Relaxed structures from a DFT study of Sn on Ge's site at the extrinsic stacking fault on (111) in Ge (Fd-3m)

They can include metastable forms, forms that only their symmetry keeps from distorting, and reference structures, such as a clean host or a free molecule. Many lattices were held, and may come from another functional. Learned potentials proposed many of the starting structures, and made any amorphous part.

A periodic cell with the fault and a point defect at one site (167 Ge and 1 Sn atoms), relaxed in r2SCAN:
168
Lattice="12.0491 -6.9566 0 0 13.9131 0 0 0 22.9983" pbc="T T T"
Ge 6.023 -3.477 2.438
Ge 10.039 -3.481 2.438
Ge 4.017 0.003 2.439
Ge 8.033 0 2.44
Ge 2.011 3.476 2.439
Ge 6.028 3.479 2.437
Ge 10.044 3.477 2.438
Ge 0 6.953 2.438
Ge 4.017 6.956 2.44
Ge 8.034 6.959 2.438
Ge 2.006 10.433 2.439
Ge 0.001 0 2.571
Ge 8.031 -4.637 3.258
Ge 2.026 -1.169 3.29
Ge 6.024 -1.159 3.258
Ge 10.042 -1.161 3.258
Ge 0.001 2.338 3.29
Ge 4.02 2.321 3.259
Ge 8.035 2.32 3.258
Ge 2.009 5.796 3.259
Ge 6.027 5.798 3.258
Ge 10.026 5.788 3.29
Ge 0.001 9.272 3.259
Ge 4.016 9.276 3.259
Ge 8.033 -4.639 5.717
Ge 2.022 -1.168 5.74
Ge 6.025 -1.161 5.718
Ge 10.042 -1.16 5.718
Ge 0.001 2.334 5.739
Ge 4.017 2.318 5.718
Ge 8.032 2.318 5.718
Ge 2.008 5.797 5.718
Ge 6.024 5.795 5.718
Ge 10.027 5.788 5.739
Ge 0 9.274 5.718
Ge 4.018 9.274 5.718
Ge 10.041 -5.797 6.542
Ge 8.034 -2.319 6.539
Ge 2.01 1.159 6.543
Ge 6.026 1.158 6.539
Ge 10.041 1.159 6.539
Ge 4.016 4.638 6.539
Ge 2.01 8.116 6.539
Ge 6.026 8.114 6.539
Ge 0.001 11.593 6.542
Ge 4.027 -2.325 6.555
Ge 0.001 4.648 6.555
Ge 8.024 4.632 6.555
Ge 10.041 -5.797 9.021
Ge 4.022 -2.322 9.03
Ge 8.034 -2.32 9.019
Ge 2.01 1.16 9.022
Ge 6.025 1.159 9.019
Ge 10.042 1.159 9.019
Ge 0.001 4.643 9.03
Ge 4.017 4.637 9.019
Ge 8.029 4.635 9.03
Ge 2.009 8.116 9.019
Ge 6.026 8.116 9.019
Ge 0.001 11.592 9.022
Ge 8.032 -4.638 9.842
Ge 2.009 -1.161 9.841
Ge 6.027 -1.159 9.843
Ge 10.038 -1.159 9.843
Ge 0 2.319 9.841
Ge 4.017 2.318 9.842
Ge 8.033 2.315 9.843
Ge 2.011 5.798 9.843
Ge 6.022 5.798 9.843
Ge 10.04 5.796 9.841
Ge 0 9.274 9.842
Ge 4.016 9.271 9.843
Ge 8.033 -4.636 12.295
Ge 2.009 -1.159 12.294
Ge 6.027 -1.157 12.294
Ge 10.04 -1.159 12.294
Ge 0.001 2.319 12.294
Ge 4.019 2.32 12.295
Ge 8.036 2.317 12.295
Ge 2.012 5.797 12.295
Ge 6.025 5.8 12.294
Ge 10.043 5.798 12.294
Ge 0.001 9.274 12.295
Ge 4.016 9.274 12.295
Ge 6.022 -3.476 13.11
Ge 10.042 -3.478 13.114
Ge 0.001 0 13.117
Ge 4.017 0 13.115
Ge 8.033 0 13.119
Ge 2.009 3.478 13.114
Ge 6.029 3.48 13.11
Ge 10.042 3.478 13.114
Ge 0 6.952 13.11
Ge 4.017 6.956 13.12
Ge 8.033 6.956 13.114
Ge 2.009 10.435 13.115
Ge 6.018 -3.474 15.587
Ge 10.04 -3.479 15.593
Ge 0.001 0 15.597
Ge 4.017 0.002 15.594
Ge 8.033 0 15.598
Ge 2.009 3.478 15.594
Ge 6.032 3.483 15.587
Ge 10.042 3.478 15.594
Ge 0 6.948 15.587
Ge 4.016 6.957 15.598
Ge 8.033 6.958 15.593
Ge 2.007 10.434 15.594
Ge 8.025 -4.632 16.402
Ge 2.01 -1.159 16.419
Ge 6.024 -1.158 16.417
Ge 10.041 -1.161 16.417
Ge 0.001 2.32 16.418
Ge 4.027 2.325 16.402
Ge 8.036 2.32 16.417
Ge 2.009 5.796 16.417
Ge 6.027 5.799 16.417
Ge 10.042 5.798 16.418
Ge 0.001 9.265 16.402
Ge 4.016 9.277 16.417
Ge 8.019 -4.63 18.853
Ge 2.01 -1.16 18.878
Ge 6.024 -1.157 18.875
Ge 10.039 -1.161 18.875
Ge 0 2.321 18.878
Ge 4.031 2.328 18.853
Ge 8.035 2.319 18.875
Ge 2.009 5.796 18.875
Ge 6.025 5.799 18.875
Ge 10.04 5.796 18.877
Ge 0 9.259 18.853
Ge 4.014 9.275 18.875
Ge 10.021 -5.785 19.667
Ge 4.019 -2.319 19.695
Ge 8.031 -2.318 19.694
Ge 2.03 1.172 19.667
Ge 6.027 1.162 19.694
Ge 10.042 1.157 19.694
Ge 0.001 4.64 19.695
Ge 4.019 4.639 19.694
Ge 8.032 4.638 19.695
Ge 2.008 8.114 19.694
Ge 6.023 8.118 19.694
Ge 0.001 11.571 19.667
Ge 9.935 -5.736 22.111
Ge 2.115 1.221 22.112
Ge 0 11.471 22.112
Ge 4.014 -2.317 22.154
Ge 8.017 -2.304 22.155
Ge 10.036 1.137 22.155
Ge 6.047 1.166 22.155
Ge 0.001 4.634 22.154
Ge 8.037 4.639 22.154
Ge 4.033 4.653 22.155
Ge 2.014 8.094 22.155
Ge 6.003 8.122 22.155
Ge 6.021 -3.476 22.976
Ge 10.021 -3.45 22.974
Sn 0 0 22.977
Ge 4.052 0.004 22.974
Ge 8.034 0 22.978
Ge 10.028 3.446 22.974
Ge 2.03 3.507 22.974
Ge 6.03 3.481 22.976
Ge 0.001 6.951 22.976
Ge 4.017 6.957 22.978
Ge 7.998 6.961 22.974
Ge 2.023 10.403 22.974
